Relaxed structures from a DFT study of H2 adsorbed on bare NiAl(110)

They can include metastable forms and reference structures, such as a clean host or a free molecule. Learned potentials proposed many of the starting structures, and made any amorphous part.

A slab (Al32H2Ni32), relaxed in r2SCAN+rVV10 with the first 32 atoms held:
66
Lattice="11.4299 0 0 -5.7149 8.0822 0 0 0 23" pbc="T T F"
Al 1.429 0 5
Al 4.286 0 5
Al 7.144 0 5
Al 10.001 0 5
Ni 0 2.021 5
Ni 2.857 2.021 5
Ni 5.715 2.021 5
Ni 8.572 2.021 5
Al -1.429 4.041 5
Al 1.429 4.041 5
Al 4.286 4.041 5
Al 7.144 4.041 5
Ni -2.857 6.062 5
Ni 0 6.062 5
Ni 2.857 6.062 5
Ni 5.715 6.062 5
Ni 0 0 7.021
Ni 2.857 0 7.021
Ni 5.715 0 7.021
Ni 8.572 0 7.021
Al -1.429 2.021 7.021
Al 1.429 2.021 7.021
Al 4.286 2.021 7.021
Al 7.144 2.021 7.021
Ni -2.857 4.041 7.021
Ni 0 4.041 7.021
Ni 2.857 4.041 7.021
Ni 5.715 4.041 7.021
Al -4.286 6.062 7.021
Al -1.429 6.062 7.021
Al 1.429 6.062 7.021
Al 4.286 6.062 7.021
Al 4.294 0.001 9.037
Al 7.136 0 9.038
Ni 2.865 2.016 9.002
Ni 5.718 2.028 9.017
Ni 8.562 2.016 9.007
Al -1.431 4.036 9.033
Al 1.427 4.038 9.033
Al 4.288 4.045 9.033
Al 7.146 4.046 9.033
Ni -2.847 6.066 9.007
Ni -0.003 6.054 9.017
Ni 2.849 6.067 9.002
Al 1.417 -0.001 9.072
Al 10.013 0.001 9.072
Ni -0.001 2.004 9.053
Ni 5.716 6.079 9.053
Ni 2.89 0.005 10.94
Ni -2.858 4.041 10.943
Ni 0 4.033 10.943
Ni 2.857 4.041 10.94
Ni 5.715 4.05 10.943
Ni 2.826 8.077 10.94
Ni 5.715 0 10.953
Al 4.296 2.029 11.143
Al 1.466 2.053 11.095
Al 9.96 2.051 11.101
Al -4.245 6.032 11.101
Al 4.249 6.03 11.095
Al 1.419 6.054 11.143
Ni 0 0 11.155
Al 7.142 2.028 11.151
Al -1.427 6.054 11.151
H 11 0.062 12.695
H -5.285 8.02 12.695

A slab (Al32H2Ni32), relaxed in r2SCAN+rVV10 with the first 32 atoms held:
66
Lattice="11.4299 0 0 -5.7149 8.0822 0 0 0 23" pbc="T T F"
Al 1.429 0 5
Al 4.286 0 5
Al 7.144 0 5
Al 10.001 0 5
Ni 0 2.021 5
Ni 2.857 2.021 5
Ni 5.715 2.021 5
Ni 8.572 2.021 5
Al -1.429 4.041 5
Al 1.429 4.041 5
Al 4.286 4.041 5
Al 7.144 4.041 5
Ni -2.857 6.062 5
Ni 0 6.062 5
Ni 2.857 6.062 5
Ni 5.715 6.062 5
Ni 0 0 7.021
Ni 2.857 0 7.021
Ni 5.715 0 7.021
Ni 8.572 0 7.021
Al -1.429 2.021 7.021
Al 1.429 2.021 7.021
Al 4.286 2.021 7.021
Al 7.144 2.021 7.021
Ni -2.857 4.041 7.021
Ni 0 4.041 7.021
Ni 2.857 4.041 7.021
Ni 5.715 4.041 7.021
Al -4.286 6.062 7.021
Al -1.429 6.062 7.021
Al 1.429 6.062 7.021
Al 4.286 6.062 7.021
Al 1.429 0 9.042
Al 4.286 0 9.042
Al 7.144 0 9.042
Al 10.001 0.001 9.041
Ni 0 2.021 9.014
Ni 2.857 2.021 9.014
Ni 5.715 2.021 9.014
Ni 8.572 2.021 9.014
Al -1.429 4.042 9.042
Al 1.429 4.042 9.042
Al 4.286 4.041 9.041
Al 7.144 4.041 9.042
Ni -2.858 6.062 9.014
Ni 0 6.062 9.014
Ni 2.857 6.062 9.013
Ni 5.715 6.062 9.014
Ni -0.001 0 10.945
Ni 2.857 0 10.946
Ni 5.715 0 10.946
Ni 8.573 0 10.945
Ni -2.858 4.042 10.946
Ni 0 4.042 10.946
Ni 2.858 4.041 10.946
Ni 5.715 4.041 10.945
Al -1.429 2.021 11.142
Al 1.428 2.021 11.142
Al 4.286 2.021 11.142
Al 7.144 2.021 11.142
Al -4.287 6.062 11.143
Al -1.429 6.062 11.141
Al 1.429 6.062 11.143
Al 4.286 6.061 11.14
H 4.414 7.014 14.535
H 4.462 6.368 14.9

A slab (Al32H2Ni32), relaxed in r2SCAN+rVV10 with the first 32 atoms held:
66
Lattice="11.4299 0 0 -5.7149 8.0822 0 0 0 23" pbc="T T F"
Al 1.429 0 5
Al 4.286 0 5
Al 7.144 0 5
Al 10.001 0 5
Ni 0 2.021 5
Ni 2.857 2.021 5
Ni 5.715 2.021 5
Ni 8.572 2.021 5
Al -1.429 4.041 5
Al 1.429 4.041 5
Al 4.286 4.041 5
Al 7.144 4.041 5
Ni -2.857 6.062 5
Ni 0 6.062 5
Ni 2.857 6.062 5
Ni 5.715 6.062 5
Ni 0 0 7.021
Ni 2.857 0 7.021
Ni 5.715 0 7.021
Ni 8.572 0 7.021
Al -1.429 2.021 7.021
Al 1.429 2.021 7.021
Al 4.286 2.021 7.021
Al 7.144 2.021 7.021
Ni -2.857 4.041 7.021
Ni 0 4.041 7.021
Ni 2.857 4.041 7.021
Ni 5.715 4.041 7.021
Al -4.286 6.062 7.021
Al -1.429 6.062 7.021
Al 1.429 6.062 7.021
Al 4.286 6.062 7.021
Al 1.429 0.001 9.042
Al 4.286 0.001 9.042
Al 7.143 0.001 9.041
Al 10.001 0.001 9.041
Ni 0 2.021 9.014
Ni 2.858 2.021 9.014
Ni 5.715 2.021 9.014
Ni 8.572 2.021 9.014
Al -1.429 4.042 9.042
Al 1.429 4.042 9.042
Al 4.286 4.042 9.042
Al 7.144 4.042 9.042
Ni -2.858 6.062 9.014
Ni 0 6.062 9.014
Ni 2.857 6.062 9.014
Ni 5.715 6.062 9.013
Ni 0 0.001 10.945
Ni 2.857 0.001 10.946
Ni 5.715 0.001 10.946
Ni 8.573 0.001 10.945
Ni -2.858 4.042 10.946
Ni 0 4.042 10.946
Ni 2.858 4.042 10.946
Ni 5.715 4.042 10.946
Al -1.429 2.021 11.141
Al 1.429 2.021 11.142
Al 4.286 2.022 11.142
Al 7.144 2.021 11.142
Al -4.287 6.063 11.142
Al -1.429 6.062 11.141
Al 1.429 6.063 11.142
Al 4.286 6.063 11.141
H 4.29 6.857 14.641
H 4.267 6.161 14.898

A slab (Al32H2Ni32), relaxed in rev-vdW-DF2 with the first 32 atoms held:
66
Lattice="11.5225 0 0 -5.7612 8.1476 0 0 0 23.1863" pbc="T T F"
Al 1.441 0 5.04
Al 4.321 0 5.04
Al 7.202 0 5.04
Al 10.082 0 5.04
Ni 0 2.037 5.04
Ni 2.88 2.037 5.04
Ni 5.761 2.037 5.04
Ni 8.641 2.037 5.04
Al -1.441 4.074 5.04
Al 1.441 4.074 5.04
Al 4.321 4.074 5.04
Al 7.202 4.074 5.04
Ni -2.88 6.111 5.04
Ni 0 6.111 5.04
Ni 2.88 6.111 5.04
Ni 5.761 6.111 5.04
Ni 0 0 7.078
Ni 2.88 0 7.078
Ni 5.761 0 7.078
Ni 8.641 0 7.078
Al -1.441 2.037 7.078
Al 1.441 2.037 7.078
Al 4.321 2.037 7.078
Al 7.202 2.037 7.078
Ni -2.88 4.074 7.078
Ni 0 4.074 7.078
Ni 2.88 4.074 7.078
Ni 5.761 4.074 7.078
Al -4.321 6.111 7.078
Al -1.441 6.111 7.078
Al 1.441 6.111 7.078
Al 4.321 6.111 7.078
Al 4.329 0 9.112
Al 7.194 0 9.112
Ni -0.001 2.019 9.124
Ni 2.887 2.032 9.07
Ni 5.765 2.044 9.085
Ni 8.633 2.032 9.074
Al -1.443 4.07 9.108
Al 1.438 4.072 9.108
Al 4.323 4.077 9.108
Al 7.204 4.078 9.108
Ni -2.872 6.116 9.074
Ni -0.004 6.104 9.085
Ni 2.874 6.116 9.07
Ni 5.763 6.129 9.123
Al 1.427 -0.001 9.151
Al 10.096 0.001 9.151
Ni 2.915 0.006 11.032
Ni 5.761 0 11.045
Ni -2.881 4.074 11.035
Ni 0 4.066 11.035
Ni 2.88 4.074 11.033
Ni 5.762 4.082 11.035
Ni 2.846 8.142 11.032
Al 4.332 2.045 11.243
Al 1.478 2.069 11.193
Al 10.039 2.067 11.199
Al -4.278 6.081 11.199
Al 1.429 6.103 11.243
Al 4.283 6.079 11.193
Ni 0 0 11.251
Al 7.2 2.045 11.251
Al -1.439 6.103 11.251
H 11.103 0.085 12.84
H -5.341 8.063 12.84

A slab (Al32H2Ni32), relaxed in vdW-DF2 with the first 32 atoms held:
66
Lattice="11.7522 0 0 -5.8761 8.3101 0 0 0 23.6486" pbc="T T F"
Al 1.469 0 5.141
Al 4.407 0 5.141
Al 7.346 0 5.141
Al 10.283 0 5.141
Ni 0 2.078 5.141
Ni 2.938 2.078 5.141
Ni 5.876 2.078 5.141
Ni 8.814 2.078 5.141
Al -1.469 4.155 5.141
Al 1.469 4.155 5.141
Al 4.407 4.155 5.141
Al 7.346 4.155 5.141
Ni -2.938 6.233 5.141
Ni 0 6.233 5.141
Ni 2.938 6.233 5.141
Ni 5.876 6.233 5.141
Ni 0 0 7.219
Ni 2.938 0 7.219
Ni 5.876 0 7.219
Ni 8.814 0 7.219
Al -1.469 2.078 7.219
Al 1.469 2.078 7.219
Al 4.407 2.078 7.219
Al 7.346 2.078 7.219
Ni -2.938 4.155 7.219
Ni 0 4.155 7.219
Ni 2.938 4.155 7.219
Ni 5.876 4.155 7.219
Al -4.407 6.233 7.219
Al -1.469 6.233 7.219
Al 1.469 6.233 7.219
Al 4.407 6.233 7.219
Al 1.469 0 9.311
Al 4.407 0 9.311
Al 7.345 0 9.312
Al 10.283 0 9.311
Ni 0 2.078 9.252
Ni 2.938 2.078 9.252
Ni 5.876 2.078 9.252
Ni 8.814 2.078 9.252
Al -1.469 4.155 9.312
Al 1.469 4.155 9.312
Al 4.407 4.155 9.311
Al 7.345 4.155 9.312
Ni -2.938 6.233 9.252
Ni 0 6.233 9.252
Ni 2.938 6.233 9.252
Ni 5.876 6.233 9.252
Ni 0 0 11.278
Ni 2.937 0 11.279
Ni 5.876 0 11.279
Ni 8.815 0 11.279
Ni -2.938 4.155 11.279
Ni 0 4.155 11.279
Ni 2.938 4.155 11.279
Ni 5.876 4.155 11.279
Al -1.469 2.078 11.474
Al 1.469 2.078 11.474
Al 4.407 2.078 11.475
Al 7.345 2.078 11.475
Al -4.407 6.232 11.474
Al -1.47 6.233 11.475
Al 1.469 6.233 11.475
Al 4.407 6.232 11.474
H 0.391 0.021 15.209
H 5.533 8.29 15.212

A slab (Al32H2Ni32), relaxed in RPBE with the first 32 atoms held:
66
Lattice="11.6665 0 0 -5.8332 8.2494 0 0 0 23.4761" pbc="T T F"
Al 1.459 0 5.104
Al 4.375 0 5.104
Al 7.292 0 5.104
Al 10.208 0 5.104
Ni 0 2.063 5.104
Ni 2.916 2.063 5.104
Ni 5.833 2.063 5.104
Ni 8.749 2.063 5.104
Al -1.459 4.125 5.104
Al 1.459 4.125 5.104
Al 4.375 4.125 5.104
Al 7.292 4.125 5.104
Ni -2.916 6.188 5.104
Ni 0 6.188 5.104
Ni 2.916 6.188 5.104
Ni 5.833 6.188 5.104
Ni 0 0 7.166
Ni 2.916 0 7.166
Ni 5.833 0 7.166
Ni 8.749 0 7.166
Al -1.459 2.063 7.166
Al 1.459 2.063 7.166
Al 4.375 2.063 7.166
Al 7.292 2.063 7.166
Ni -2.916 4.125 7.166
Ni 0 4.125 7.166
Ni 2.916 4.125 7.166
Ni 5.833 4.125 7.166
Al -4.375 6.188 7.166
Al -1.459 6.188 7.166
Al 1.459 6.188 7.166
Al 4.375 6.188 7.166
Al 4.383 0 9.23
Al 7.283 0 9.23
Ni -0.002 2.046 9.232
Ni 2.924 2.057 9.181
Ni 5.837 2.07 9.195
Ni 8.741 2.057 9.185
Al -1.461 4.12 9.227
Al 1.457 4.122 9.227
Al 4.376 4.128 9.227
Al 7.295 4.13 9.227
Ni -2.908 6.193 9.185
Ni -0.004 6.18 9.195
Ni 2.909 6.193 9.181
Ni 5.835 6.204 9.232
Al 1.445 -0.001 9.271
Al 10.222 0.001 9.271
Ni 2.955 0.007 11.182
Ni 5.833 0 11.196
Ni -2.917 4.125 11.187
Ni -0.001 4.114 11.185
Ni 2.917 4.125 11.185
Ni 5.834 4.135 11.185
Ni 2.878 8.243 11.182
Al 1.498 2.092 11.315
Al 10.166 2.088 11.324
Al -4.332 6.162 11.324
Al 4.335 6.158 11.315
Ni 0 0 11.411
Al 4.386 2.072 11.363
Al 7.289 2.071 11.37
Al -1.456 6.179 11.37
Al 1.447 6.178 11.363
H 11.27 0.146 13.016
H -5.436 8.104 13.016
